Relaxed crystal structures

Ta5C4Sb2 (R-3m), relaxed in r2SCAN:
{"group": "R-3m", "cell": {"a": 3.159, "c": 57.48}, "sites": [["Ta", "3a", 0, 0, 0], ["Ta", "6c", 0, 0, 0.7117], ["Ta", "6c", 0, 0, 0.4219], ["Sb", "6c", 0, 0, 0.13], ["C", "6c", 0, 0, 0.356], ["C", "6c", 0, 0, 0.0674]]}

Ta5Sn2C4 (R-3m), relaxed in r2SCAN:
{"group": "R-3m", "cell": {"a": 3.176, "c": 52.224}, "sites": [["Ta", "3a", 0, 0, 0], ["Ta", "6c", 0, 0, 0.716], ["Ta", "6c", 0, 0, 0.4305], ["Sn", "6c", 0, 0, 0.1419], ["C", "6c", 0, 0, 0.3582], ["C", "6c", 0, 0, 0.074]]}

Ta4Mo3C8 (I4/mmm), relaxed in r2SCAN:
{"group": "I4/mmm", "cell": {"a": 6.196, "c": 8.788}, "sites": [["Mo", "2b", 0, 0, 0.5], ["Mo", "4c", 0, 0.5, 0], ["Ta", "8f", 0.25, 0.25, 0.25], ["C", "4d", 0, 0.5, 0.25], ["C", "4e", 0, 0, 0.2514], ["C", "8h", 0.2527, 0.2527, 0]]}

Mg2Ta5C6 (R-3m), relaxed in r2SCAN:
{"group": "R-3m", "cell": {"a": 3.168, "c": 54.259}, "sites": [["Ta", "3a", 0, 0, 0], ["Ta", "6c", 0, 0, 0.714], ["Ta", "6c", 0, 0, 0.4285], ["Mg", "6c", 0, 0, 0.1407], ["C", "6c", 0, 0, 0.357], ["C", "6c", 0, 0, 0.0709], ["C", "6c", 0, 0, 0.7839]]}

Mg4Ta6GeC8 (P2/m), relaxed in r2SCAN:
{"group": "P2/m", "cell": {"a": 5.506, "b": 3.179, "c": 14.431, "beta": 95.71}, "sites": [["Ge", "1a", 0, 0, 0], ["Mg", "2m", 0.7505, 0, 0.1502], ["Mg", "2n", 0.2293, 0.5, 0.1459], ["C", "2m", 0.4313, 0, 0.2342], ["C", "2n", 0.9317, 0.5, 0.2388], ["Ta", "2m", 0.1229, 0, 0.3207], ["Ta", "2n", 0.6224, 0.5, 0.3193], ["C", "2m", 0.8098, 0, 0.4107], ["C", "2n", 0.3106, 0.5, 0.4105], ["Ta", "1g", 0.5, 0, 0.5], ["Ta", "1f", 0, 0.5, 0.5]]}

Na2Ta5C6 (R-3m), relaxed in r2SCAN:
{"group": "R-3m", "cell": {"a": 3.182, "c": 58.549}, "sites": [["Ta", "3a", 0, 0, 0], ["Ta", "6c", 0, 0, 0.7104], ["Ta", "6c", 0, 0, 0.4232], ["Na", "6c", 0, 0, 0.1363], ["C", "6c", 0, 0, 0.3553], ["C", "6c", 0, 0, 0.0653], ["C", "6c", 0, 0, 0.7738]]}

Ca2Ta5C6 (R-3m), relaxed in r2SCAN:
{"group": "R-3m", "cell": {"a": 3.206, "c": 58.097}, "sites": [["Ta", "3a", 0, 0, 0], ["Ta", "6c", 0, 0, 0.7106], ["Ta", "6c", 0, 0, 0.4216], ["Ca", "6c", 0, 0, 0.1354], ["C", "6c", 0, 0, 0.3553], ["C", "6c", 0, 0, 0.0656], ["C", "6c", 0, 0, 0.7753]]}

Ca2Ta3C5 (P2/m), relaxed in r2SCAN:
{"group": "P2/m", "cell": {"a": 5.553, "b": 3.263, "c": 14.794, "beta": 104.66}, "sites": [["C", "2m", 0.8835, 0, -0.0007], ["Ca", "2m", 0.5834, 0, 0.1255], ["Ca", "2n", 0.0891, 0.5, 0.1322], ["C", "2m", 0.3297, 0, 0.2409], ["C", "2n", 0.8208, 0.5, 0.2366], ["Ta", "2m", 0.0468, 0, 0.321], ["Ta", "2n", 0.5466, 0.5, 0.3197], ["C", "2m", 0.7752, 0, 0.412], ["C", "2n", 0.2733, 0.5, 0.4116], ["Ta", "1g", 0.5, 0, 0.5], ["Ta", "1f", 0, 0.5, 0.5]]}

Yb2Ta7C8 (P-3m1), relaxed in r2SCAN:
{"group": "P-3m1", "cell": {"a": 3.189, "c": 24.17}, "sites": [["Ta", "1a", 0, 0, 0], ["C", "2d", "1/3", "2/3", 0.9472], ["Ta", "2d", "1/3", "2/3", 0.1055], ["C", "2c", 0, 0, 0.1587], ["Ta", "2d", "1/3", "2/3", 0.788], ["C", "2d", "1/3", "2/3", 0.264], ["Ta", "2c", 0, 0, 0.3178], ["C", "2d", "1/3", "2/3", 0.631], ["Yb", "2d", "1/3", "2/3", 0.4295]]}

Mg4Ta5C8 (Immm), relaxed in r2SCAN:
{"group": "Immm", "cell": {"a": 9.572, "b": 3.185, "c": 13.388}, "sites": [["Mg", "4f", 0.1812, 0.5, 0], ["Mg", "4i", 0, 0, 0.1709], ["Ta", "8m", 0.3307, 0, 0.1668], ["Ta", "2c", 0.5, 0.5, 0], ["C", "8m", 0.3253, 0, 0.3315], ["C", "4e", 0.3422, 0, 0], ["C", "4i", 0, 0, 0.3362]]}

Yb4Ta6C9 (P2/m), relaxed in r2SCAN:
{"group": "P2/m", "cell": {"a": 5.583, "b": 3.226, "c": 13.839, "beta": 97.72}, "sites": [["C", "1a", 0, 0, 0], ["Yb", "2m", 0.7119, 0, 0.1167], ["Yb", "2n", 0.2001, 0.5, 0.1121], ["C", "2m", 0.4097, 0, 0.2256], ["C", "2n", 0.9081, 0.5, 0.225], ["Ta", "2m", 0.1063, 0, 0.313], ["Ta", "2n", 0.6038, 0.5, 0.3119], ["C", "2m", 0.8033, 0, 0.4085], ["C", "2n", 0.3025, 0.5, 0.408], ["Ta", "1g", 0.5, 0, 0.5], ["Ta", "1f", 0, 0.5, 0.5]]}

Yb2HfTa2C5 (P2/m), relaxed in r2SCAN:
{"group": "P2/m", "cell": {"a": 5.577, "b": 3.277, "c": 14.54, "beta": 104.72}, "sites": [["C", "2m", 0.8801, 0, 0.0009], ["Yb", "2m", 0.5812, 0, 0.1185], ["Yb", "2n", 0.088, 0.5, 0.1249], ["C", "2m", 0.3243, 0, 0.2296], ["C", "2n", 0.815, 0.5, 0.2243], ["Ta", "2m", 0.0432, 0, 0.3136], ["Ta", "2n", 0.5427, 0.5, 0.312], ["C", "2m", 0.7716, 0, 0.4042], ["C", "2n", 0.2686, 0.5, 0.4038], ["Hf", "1g", 0.5, 0, 0.5], ["Hf", "1f", 0, 0.5, 0.5]]}

Yb2HfTa2C5 (R-3m), relaxed in r2SCAN:
{"group": "R-3m", "cell": {"a": 3.263, "c": 41.161}, "sites": [["Hf", "3a", 0, 0, 0], ["C", "6c", 0, 0, 0.6988], ["Yb", "6c", 0, 0, 0.4017], ["C", "6c", 0, 0, 0.1068], ["Ta", "6c", 0, 0, 0.8016], ["C", "3b", 0, 0, 0.5]]}
